Relaxed point defects in BiOS (I4/mmm)

Each is one defect in a periodic cell, named by the atoms that it adds and removes. Nearby atoms may have rearranged, and its site needn't be the most stable one. Unless it was free, the lattice is the bulk crystal's, which may come from another functional.

K in place of one Bi atom (Bi17KO18S18, charge -2), loosely relaxed in r2SCAN+rVV10:
54
Lattice="-5.8726 -5.8726 -7.2889 -5.8726 5.8726 -7.2889 5.8726 -5.8726 -7.2889" pbc="T T T"
O -5.87 -3.781 -18.152
O -3.771 -5.875 -18.124
Bi -7.795 -3.947 -16.994
Bi -3.943 -3.946 -16.993
S -5.872 -5.871 -15.655
S -1.954 -9.785 -15.621
S -1.969 -5.872 -15.569
S -9.781 -1.96 -15.62
S -5.871 -1.958 -15.576
S -1.953 -1.958 -15.62
S -9.693 -2.046 -13.562
S -2.045 -2.049 -13.561
S -1.966 -5.88 -13.508
S -5.869 -1.968 -13.515
K 0.003 -0.006 -12.543
Bi 0.004 -7.861 -12.177
Bi -3.913 -7.831 -12.208
Bi -3.912 -3.921 -12.21
Bi 0.004 -3.892 -12.178
Bi -7.857 -0.003 -12.17
Bi -3.879 -0.003 -12.169
O -7.804 -1.991 -10.966
O -3.934 -1.99 -10.966
O -7.805 1.985 -10.966
O -3.933 1.985 -10.965
O -1.982 -7.812 -10.941
O 1.991 -7.811 -10.941
O -3.932 -5.874 -10.919
O 0.004 -5.875 -10.928
O -5.87 -3.929 -10.893
O -1.981 -3.938 -10.941
O 1.992 -3.94 -10.941
O 0.003 -2.1 -10.861
O -5.868 -0.002 -10.895
O -2.093 -0.002 -10.835
Bi -5.869 -5.875 -9.652
Bi -1.967 -5.876 -9.676
Bi 1.973 -5.876 -9.674
Bi -5.867 -1.97 -9.674
Bi -1.923 -1.931 -9.706
Bi 1.929 -1.932 -9.705
Bi -5.869 1.965 -9.675
S -3.912 -3.915 -8.332
S 0.002 -3.913 -8.287
S -3.896 0.001 -8.279
S -3.818 -3.835 -6.272
S 3.829 -3.836 -6.272
S 0.003 -0.005 -6.302
S 0.004 -3.917 -6.227
S -3.899 -0.007 -6.219
Bi -1.952 -1.957 -4.923
Bi -1.954 1.952 -4.924
O 0.003 -1.949 -3.603
O -1.934 -0.002 -3.631
